Relaxed structures: P-6c2 BaTiSi3O9(0001) on P63/mmc WSe2(0001)

2 cells of BaTiSi3O9(0001) on 8 of WSe2(0001), with [1-210] along [11-20]; the film is strained by −0.5% and −0.5% in the plane and +0.4% along its normal. The learned potential PET-MAD placed the film on the substrate, for up to three pairs of terminations. DFT then relaxed up to 6 Å on each side of the interface, with the rest of the substrate held and the rest of the film rigid, and the same atoms of each slab alone.

The interface (8 Ba, 72 O, 64 Se, 24 Si, 8 Ti and 32 W atoms), relaxed in r2SCAN+rVV10:
208
Lattice="6.5986 0 0 0 11.4292 0 0 0 60.48" pbc="T T F"
Se 1.656 0.946 7.9
Se 4.955 0.946 7.9
Se 0.006 3.803 7.9
Se 3.306 3.803 7.9
Se 1.656 6.66 7.9
Se 4.955 6.66 7.9
Se 0.006 9.518 7.9
Se 3.306 9.518 7.9
W 0.004 1.898 9.564
W 3.303 1.898 9.564
W 1.653 4.755 9.564
W 4.953 4.755 9.564
W 0.004 7.613 9.564
W 3.303 7.613 9.564
W 1.653 10.47 9.564
W 4.953 10.47 9.564
Se 1.653 0.945 11.224
Se 4.953 0.945 11.224
Se 0.004 3.803 11.224
Se 3.303 3.803 11.224
Se 1.653 6.66 11.224
Se 4.953 6.66 11.224
Se 0.004 9.517 11.224
Se 3.303 9.517 11.224
Se 0 1.905 14.54
Se 3.299 1.905 14.54
Se 1.65 4.762 14.54
Se 4.949 4.762 14.54
Se 0 7.619 14.54
Se 3.299 7.619 14.54
Se 1.65 10.477 14.54
Se 4.949 10.477 14.54
W 1.65 0.952 16.207
W 4.949 0.952 16.207
W 0 3.81 16.207
W 3.299 3.81 16.207
W 1.65 6.667 16.207
W 4.949 6.667 16.207
W 0 9.524 16.207
W 3.299 9.524 16.207
Se 0 1.905 17.873
Se 3.299 1.905 17.873
Se 1.65 4.762 17.873
Se 4.949 4.762 17.873
Se 0 7.619 17.873
Se 3.299 7.619 17.873
Se 1.65 10.477 17.873
Se 4.949 10.477 17.873
Se 1.65 0.952 21.082
Se 4.949 0.952 21.082
Se 0 3.81 21.082
Se 3.299 3.81 21.082
Se 1.65 6.667 21.082
Se 4.949 6.667 21.082
Se 0 9.524 21.082
Se 3.299 9.524 21.082
W 0 1.905 22.748
W 3.299 1.905 22.748
W 1.65 4.762 22.748
W 4.949 4.762 22.748
W 0 7.619 22.748
W 3.299 7.619 22.748
W 1.65 10.477 22.748
W 4.949 10.477 22.748
Se 1.65 0.952 24.414
Se 4.949 0.952 24.414
Se 0 3.81 24.414
Se 3.299 3.81 24.414
Se 1.65 6.667 24.414
Se 4.949 6.667 24.414
Se 0 9.524 24.414
Se 3.299 9.524 24.414
Se 0.066 0.008 27.664
Se 3.387 0.009 27.665
Se 1.724 2.87 27.683
Se 5.026 2.864 27.687
Se 0.083 5.722 27.692
Se 3.366 5.719 27.696
Se 1.725 8.557 27.68
Se 5.018 8.568 27.695
W 0.087 1.903 29.344
W 3.366 1.904 29.341
W 5.027 4.777 29.342
W 1.728 10.485 29.305
W 5.025 10.482 29.345
W 1.723 4.761 29.369
W 0.071 7.624 29.357
W 3.371 7.618 29.365
Se 1.729 2.849 31.022
Se 5.024 2.861 30.986
Se 0.074 5.725 31.026
Se 3.381 5.707 31.03
Se 1.72 8.609 30.991
Se 5.021 8.583 31.027
Se 0.1 11.418 30.99
Se 3.36 11.423 30.999
O 5.205 0.845 33.394
O 1.953 7.017 33.443
O 1.116 4.37 33.684
Ba 5.415 3.912 34.265
Ba 2.055 9.18 34.548
Ti 1.782 5.703 34.599
Ti 5.319 0.37 34.981
O 6.2 10.201 35.539
O 3.081 4.55 35.641
O 0.166 5.938 35.63
O 3.614 0.221 35.721
O 6.14 1.807 35.813
O 2.707 7.2 35.93
Si 2.678 3.87 37.033
O 0.258 8.224 37.044
O 4.299 8.982 36.964
Si 5.847 9.508 36.992
Si 3.183 0.919 37.124
O 3.58 2.494 37.146
O 1.109 3.369 37.112
Si 6.502 6.614 37.061
O 1.564 0.752 37.183
Si 0.416 1.904 37.175
Si 3.64 7.46 37.178
O 4.907 6.455 37.339
O 0.571 5.901 38.334
O 6.18 10.418 38.278
O 3.766 0.18 38.417
O 2.991 4.711 38.371
O 6.097 1.767 38.475
O 2.83 7.512 38.565
Ti 5.361 0.284 39.521
Ba 5.361 4.098 39.524
Ti 2.062 5.999 39.521
Ba 2.062 9.812 39.524
O 0.358 0.226 40.631
O 4.618 1.694 40.631
O 1.209 4.65 40.633
O 3.657 5.941 40.631
O 1.319 7.409 40.631
O 4.508 10.365 40.633
O 2.506 0.725 41.98
Si 0.874 0.933 41.979
Si 3.747 1.79 41.978
O 0.563 2.541 41.979
O 3.106 3.304 41.978
Si 1.562 3.846 41.979
O 5.805 6.439 41.98
Si 4.173 6.647 41.979
Si 0.448 7.504 41.978
O 3.862 8.255 41.979
O 6.405 9.018 41.978
Si 4.861 9.561 41.979
O 0.357 0.222 43.325
O 4.62 1.694 43.323
O 1.208 4.649 43.326
O 3.657 5.936 43.325
O 1.32 7.409 43.323
O 4.507 10.364 43.326
Ti 5.36 0.285 44.436
Ba 5.361 4.099 44.438
Ti 2.061 5.999 44.436
Ba 2.062 9.814 44.438
O 3.764 0.227 45.546
O 6.102 1.696 45.546
O 2.915 4.657 45.549
O 0.465 5.941 45.546
O 2.803 7.41 45.546
O 6.215 10.371 45.549
O 1.617 0.723 46.893
Si 3.248 0.935 46.893
Si 0.375 1.79 46.892
O 3.558 2.542 46.89
O 1.017 3.304 46.891
Si 2.559 3.849 46.893
O 4.916 6.438 46.893
Si 6.548 6.65 46.893
Si 3.674 7.504 46.892
O 0.259 8.257 46.89
O 4.316 9.018 46.891
Si 5.859 9.563 46.893
O 3.809 0.149 48.16
O 6.055 1.712 48.23
O 3.003 4.703 48.176
O 2.724 7.471 48.198
O 6.285 10.377 48.227
O 0.459 5.927 48.266
Ti 2.126 5.959 49.209
Ti 5.364 0.242 49.361
Ba 2.066 10.077 49.438
Ba 5.48 3.878 49.786
O 3.774 6.229 50.249
O 4.64 9.892 50.245
O 1.706 4.556 50.413
O 4.151 1.104 50.461
O 0.262 0.746 50.553
O 1.091 7.357 50.674
Si 6.49 7.539 51.63
Si 2.271 3.986 51.838
Si 3.798 6.578 51.806
Si 4.544 9.589 51.82
Si 0.554 1.498 52.027
O 3.556 2.99 51.97
Si 3.89 1.183 52.086
O 5.483 6.379 52.091
O 3.61 8.198 52.125
O 0.889 3.155 52.22
O 6.091 8.97 52.205
O 2.098 0.925 52.371
O 5.585 1.493 52.625
O 2.852 5.455 52.552
O 4.075 10.907 52.582

The strained slab of P-6c2 BaTiSi3O9(0001) alone (8 Ba, 72 O, 24 Si and 8 Ti atoms), relaxed in r2SCAN+rVV10:
112
Lattice="6.5986 0 0 0 11.4292 0 0 0 33.6" pbc="T T F"
O 5.362 0.299 7.143
O 1.971 7.178 7.248
O 1.089 4.537 7.462
Ba 5.518 4.015 8.309
Ti 1.813 5.84 8.371
Ba 2.095 9.29 8.361
Ti 5.381 0.221 8.787
O 3.063 4.622 9.45
O 3.646 0.193 9.512
O 0.234 6.023 9.489
O 6.27 10.13 9.473
O 6.199 1.731 9.55
O 2.779 7.3 9.72
O 1.099 3.356 10.849
Si 2.668 3.883 10.814
Si 3.223 0.92 10.908
Si 0.431 1.873 10.945
O 3.59 2.506 10.871
Si 6.528 6.612 10.948
O 4.35 8.992 10.92
Si 5.901 9.483 10.93
O 1.604 0.746 10.991
Si 3.671 7.473 11.01
O 0.301 8.205 11.045
O 4.921 6.437 11.153
O 3.813 0.2 12.213
O 6.112 1.758 12.25
O 2.982 4.677 12.185
O 0.562 5.841 12.198
O 6.248 10.423 12.181
O 2.827 7.477 12.377
Ti 5.385 0.278 13.354
Ba 5.386 4.092 13.356
Ti 2.086 5.993 13.354
Ba 2.086 9.807 13.356
O 0.382 0.22 14.463
O 4.642 1.688 14.464
O 1.233 4.645 14.465
O 3.682 5.935 14.463
O 1.343 7.403 14.464
O 4.532 10.359 14.465
O 2.53 0.719 15.813
Si 0.898 0.927 15.812
Si 3.772 1.784 15.81
O 0.587 2.535 15.811
O 3.13 3.298 15.81
Si 1.586 3.841 15.812
O 5.83 6.433 15.813
Si 4.197 6.642 15.812
Si 0.473 7.499 15.81
O 3.886 8.249 15.811
O 6.429 9.013 15.81
Si 4.886 9.555 15.812
O 0.382 0.216 17.157
O 4.644 1.689 17.156
O 1.232 4.644 17.159
O 3.681 5.931 17.157
O 1.345 7.403 17.156
O 4.531 10.358 17.159
Ti 5.384 0.279 18.268
Ba 5.386 4.093 18.271
Ti 2.085 5.994 18.268
Ba 2.086 9.808 18.271
O 3.789 0.221 19.378
O 6.127 1.69 19.378
O 2.94 4.651 19.382
O 0.489 5.936 19.378
O 2.827 7.405 19.378
O 6.239 10.365 19.382
O 1.641 0.718 20.725
Si 3.273 0.93 20.725
Si 0.399 1.784 20.724
O 3.582 2.536 20.722
O 1.042 3.298 20.723
Si 2.584 3.843 20.725
O 4.94 6.432 20.725
Si 6.572 6.644 20.725
Si 3.699 7.499 20.724
O 0.283 8.251 20.722
O 4.341 9.012 20.723
Si 5.883 9.557 20.725
O 3.834 0.143 21.993
O 3.027 4.698 22.008
O 2.748 7.465 22.03
O 6.079 1.706 22.062
O 0.484 5.922 22.099
O 6.31 10.371 22.059
Ti 2.151 5.953 23.042
Ti 5.388 0.236 23.193
Ba 2.09 10.071 23.27
Ba 5.504 3.872 23.618
O 3.798 6.224 24.081
O 4.665 9.887 24.077
O 1.73 4.551 24.246
O 4.175 1.098 24.294
O 0.286 0.74 24.386
O 1.116 7.351 24.506
Si 6.514 7.533 25.462
Si 3.822 6.573 25.639
Si 2.295 3.98 25.671
Si 4.569 9.584 25.653
O 3.58 2.985 25.803
Si 3.914 1.177 25.918
Si 0.579 1.492 25.859
O 5.508 6.373 25.924
O 3.634 8.192 25.957
O 6.115 8.965 26.037
O 0.913 3.149 26.053
O 2.123 0.92 26.203
O 2.877 5.45 26.384
O 4.1 10.901 26.414
O 5.609 1.487 26.457

The interface (8 Ba, 72 O, 64 Se, 24 Si, 8 Ti and 32 W atoms), relaxed in r2SCAN+rVV10:
208
Lattice="6.5986 0 0 0 11.4292 0 0 0 60.48" pbc="T T F"
Se 1.656 0.946 7.65
Se 4.955 0.946 7.65
Se 0.006 3.803 7.65
Se 3.306 3.803 7.65
Se 1.656 6.66 7.65
Se 4.955 6.66 7.65
Se 0.006 9.518 7.65
Se 3.306 9.518 7.65
W 0.004 1.898 9.313
W 3.303 1.898 9.313
W 1.653 4.755 9.313
W 4.953 4.755 9.313
W 0.004 7.613 9.313
W 3.303 7.613 9.313
W 1.653 10.47 9.313
W 4.953 10.47 9.313
Se 1.653 0.945 10.974
Se 4.953 0.945 10.974
Se 0.004 3.803 10.974
Se 3.303 3.803 10.974
Se 1.653 6.66 10.974
Se 4.953 6.66 10.974
Se 0.004 9.517 10.974
Se 3.303 9.517 10.974
Se 0 1.905 14.29
Se 3.299 1.905 14.29
Se 1.65 4.762 14.29
Se 4.949 4.762 14.29
Se 0 7.619 14.29
Se 3.299 7.619 14.29
Se 1.65 10.477 14.29
Se 4.949 10.477 14.29
W 1.65 0.952 15.956
W 4.949 0.952 15.956
W 0 3.81 15.956
W 3.299 3.81 15.956
W 1.65 6.667 15.956
W 4.949 6.667 15.956
W 0 9.524 15.956
W 3.299 9.524 15.956
Se 0 1.905 17.622
Se 3.299 1.905 17.622
Se 1.65 4.762 17.622
Se 4.949 4.762 17.622
Se 0 7.619 17.622
Se 3.299 7.619 17.622
Se 1.65 10.477 17.622
Se 4.949 10.477 17.622
Se 1.65 0.952 20.831
Se 4.949 0.952 20.831
Se 0 3.81 20.831
Se 3.299 3.81 20.831
Se 1.65 6.667 20.831
Se 4.949 6.667 20.831
Se 0 9.524 20.831
Se 3.299 9.524 20.831
W 0 1.905 22.498
W 3.299 1.905 22.498
W 1.65 4.762 22.498
W 4.949 4.762 22.498
W 0 7.619 22.498
W 3.299 7.619 22.498
W 1.65 10.477 22.498
W 4.949 10.477 22.498
Se 1.65 0.952 24.164
Se 4.949 0.952 24.164
Se 0 3.81 24.164
Se 3.299 3.81 24.164
Se 1.65 6.667 24.164
Se 4.949 6.667 24.164
Se 0 9.524 24.164
Se 3.299 9.524 24.164
Se 3.238 1.908 27.447
Se 6.536 1.905 27.444
Se 1.587 4.769 27.459
Se 4.886 4.771 27.457
Se 3.241 7.615 27.475
Se 6.54 7.615 27.476
Se 1.589 10.469 27.452
Se 4.889 10.472 27.458
W 1.587 0.948 29.111
W 4.886 0.955 29.116
W 3.24 3.811 29.119
W 6.53 3.807 29.116
W 1.589 6.665 29.142
W 4.892 6.661 29.142
W 3.235 9.53 29.128
W 6.543 9.527 29.129
Se 3.229 1.906 30.772
Se 6.542 1.9 30.766
Se 1.581 4.743 30.778
Se 4.886 4.749 30.802
Se 3.242 7.624 30.791
Se 6.541 7.627 30.813
Se 1.586 10.487 30.798
Se 4.891 10.486 30.78
O 3.425 0.104 33.541
O 4.941 2.109 33.484
O 2.196 6.08 33.573
O 1.442 1.534 33.763
O 0.235 3.766 33.894
O 5.44 9.597 33.95
Si 3.225 1.818 34.018
O 4.817 6.997 33.986
O 2.958 8.84 34.037
Si 6.501 2.115 34.101
O 2.904 3.608 34.086
Si 1.623 4.604 34.263
Si 3.148 7.212 34.305
Si 3.899 10.217 34.316
Si 5.875 8.13 34.398
O 0.461 7.927 35.375
O 6.202 1.36 35.562
O 3.496 1.765 35.643
O 1.066 5.151 35.7
O 3.137 6.845 35.861
O 3.981 10.552 35.884
Ba 4.846 4.531 36.316
Ti 4.692 0.877 36.747
Ba 1.393 10.671 36.663
Ti 1.474 6.589 36.882
O 6.406 6.56 37.833
O 3.135 0.781 37.932
O 5.394 2.344 37.871
O 2.341 5.338 37.927
O 2.071 8.102 37.891
O 5.624 11.018 37.883
O 0.954 1.354 39.207
Si 2.586 1.566 39.207
Si 6.311 2.42 39.206
O 2.895 3.173 39.204
O 0.354 3.934 39.205
Si 1.897 4.479 39.207
O 4.253 7.069 39.207
Si 5.885 7.28 39.207
Si 3.011 8.135 39.206
O 6.194 8.887 39.204
O 3.654 9.649 39.205
Si 5.196 10.194 39.207
O 3.102 0.857 40.553
O 5.439 2.329 40.552
O 2.253 5.28 40.555
O 6.402 6.571 40.553
O 2.139 8.043 40.552
O 5.552 10.995 40.555
Ti 4.698 0.915 41.664
Ba 4.699 4.729 41.666
Ti 1.399 6.629 41.664
Ba 1.399 10.443 41.666
O 6.294 0.857 42.773
O 3.955 2.325 42.774
O 0.546 5.281 42.775
O 2.994 6.571 42.773
O 0.656 8.039 42.774
O 3.845 10.995 42.775
O 1.843 1.355 44.123
Si 0.211 1.564 44.122
Si 3.085 2.421 44.12
O 6.498 3.171 44.121
O 2.443 3.934 44.12
Si 0.899 4.477 44.122
O 5.142 7.07 44.123
Si 3.51 7.278 44.122
Si 6.384 8.135 44.12
O 3.199 8.886 44.121
O 5.742 9.649 44.12
Si 4.198 10.192 44.122
O 6.293 0.853 45.467
O 3.957 2.325 45.466
O 0.545 5.28 45.469
O 2.994 6.567 45.467
O 0.657 8.04 45.466
O 3.844 10.995 45.469
Ti 4.697 0.915 46.578
Ba 4.698 4.73 46.581
Ti 1.398 6.63 46.578
Ba 1.399 10.444 46.581
O 2.147 8.117 47.548
O 3.138 0.846 47.727
O 5.43 2.4 47.683
O 6.481 6.485 47.735
O 2.291 5.329 47.771
O 5.554 11.076 47.76
O 4.248 7.075 48.778
O 0.93 1.382 48.924
Si 2.99 8.101 48.914
O 6.217 8.861 48.867
Si 2.545 1.574 49.026
Si 6.352 2.502 48.984
Si 5.854 7.268 48.98
O 3.654 9.628 49.009
Si 5.203 10.126 49.001
O 2.905 3.161 49.067
O 0.406 3.991 49.102
Si 1.973 4.533 49.141
O 2.097 7.923 50.203
O 2.957 0.853 50.427
O 5.535 2.346 50.384
O 6.163 6.693 50.443
O 2.36 5.254 50.522
O 5.566 10.757 50.467
Ti 4.691 0.854 51.145
Ba 1.431 9.94 51.509
Ba 4.866 4.654 51.551
Ti 1.125 6.504 51.58
O 0.359 5.238 52.511
O 1.306 7.86 52.687
O 4.67 0.923 52.788

The strained slab of P-6c2 BaTiSi3O9(0001) alone (8 Ba, 72 O, 24 Si and 8 Ti atoms), relaxed in r2SCAN+rVV10:
112
Lattice="6.5986 0 0 0 11.4292 0 0 0 33.6" pbc="T T F"
O 4.923 2.12 7.138
O 3.409 0.115 7.189
O 2.189 6.082 7.221
O 1.431 1.56 7.396
O 0.224 3.782 7.556
O 5.419 9.607 7.582
Si 3.216 1.817 7.686
Si 6.487 2.127 7.745
O 4.815 7.013 7.676
O 2.941 8.835 7.668
O 2.891 3.617 7.792
Si 1.609 4.615 7.932
Si 3.133 7.213 7.965
Si 3.875 10.225 7.955
Si 5.823 8.171 8.139
O 0.424 7.983 9.095
O 6.188 1.375 9.214
O 3.483 1.748 9.309
O 1.038 5.184 9.356
O 3.11 6.86 9.522
O 3.97 10.537 9.53
Ba 4.839 4.512 9.963
Ti 4.694 0.874 10.407
Ba 1.401 10.669 10.353
Ti 1.46 6.592 10.56
O 5.394 2.339 11.536
O 6.396 6.556 11.505
O 5.614 11.011 11.546
O 3.138 0.782 11.603
O 2.331 5.335 11.591
O 2.062 8.104 11.565
O 0.948 1.354 12.877
Si 2.58 1.565 12.877
Si 6.305 2.42 12.876
O 2.89 3.172 12.874
O 0.349 3.934 12.875
Si 1.891 4.479 12.877
O 4.248 7.068 12.877
Si 5.879 7.28 12.877
Si 3.006 8.134 12.876
O 6.189 8.887 12.874
O 3.648 9.648 12.875
Si 5.19 10.194 12.877
O 3.097 0.856 14.223
O 5.433 2.328 14.223
O 2.248 5.28 14.225
O 6.396 6.571 14.223
O 2.134 8.043 14.223
O 5.547 10.995 14.225
Ti 4.692 0.914 15.334
Ba 4.693 4.728 15.336
Ti 1.393 6.629 15.334
Ba 1.394 10.443 15.336
O 6.288 0.856 16.444
O 3.95 2.324 16.444
O 0.54 5.28 16.446
O 2.989 6.571 16.444
O 0.65 8.039 16.444
O 3.84 10.995 16.446
O 1.837 1.355 17.793
Si 0.205 1.563 17.792
Si 3.079 2.42 17.791
O 6.493 3.171 17.791
O 2.437 3.934 17.79
Si 0.893 4.477 17.792
O 5.137 7.069 17.793
Si 3.505 7.278 17.792
Si 6.378 8.135 17.791
O 3.194 8.885 17.791
O 5.737 9.649 17.79
Si 4.193 10.191 17.792
O 6.288 0.852 19.137
O 3.951 2.325 19.136
O 0.539 5.279 19.139
O 2.988 6.567 19.137
O 0.652 8.039 19.136
O 3.839 10.994 19.139
Ti 4.692 0.915 20.248
Ti 1.392 6.63 20.248
Ba 4.693 4.729 20.251
Ba 1.394 10.444 20.251
O 2.141 8.116 21.218
O 3.132 0.846 21.398
O 5.424 2.4 21.353
O 2.285 5.328 21.441
O 6.476 6.484 21.405
O 5.549 11.075 21.43
O 4.243 7.075 22.448
O 6.211 8.861 22.538
O 0.925 1.382 22.595
Si 5.849 7.267 22.65
Si 2.985 8.1 22.585
Si 2.54 1.574 22.697
Si 6.346 2.501 22.654
O 2.899 3.161 22.737
O 3.648 9.627 22.679
Si 5.197 10.125 22.671
O 0.4 3.99 22.772
Si 1.967 4.533 22.811
O 2.092 7.923 23.873
O 2.951 0.852 24.097
O 5.529 2.345 24.055
O 6.158 6.693 24.113
O 5.561 10.756 24.137
O 2.354 5.253 24.192
Ti 4.685 0.854 24.815
Ba 4.861 4.653 25.221
Ti 1.12 6.503 25.25
Ba 1.425 9.939 25.179
O 0.354 5.237 26.181
O 1.301 7.86 26.357
O 4.665 0.922 26.458
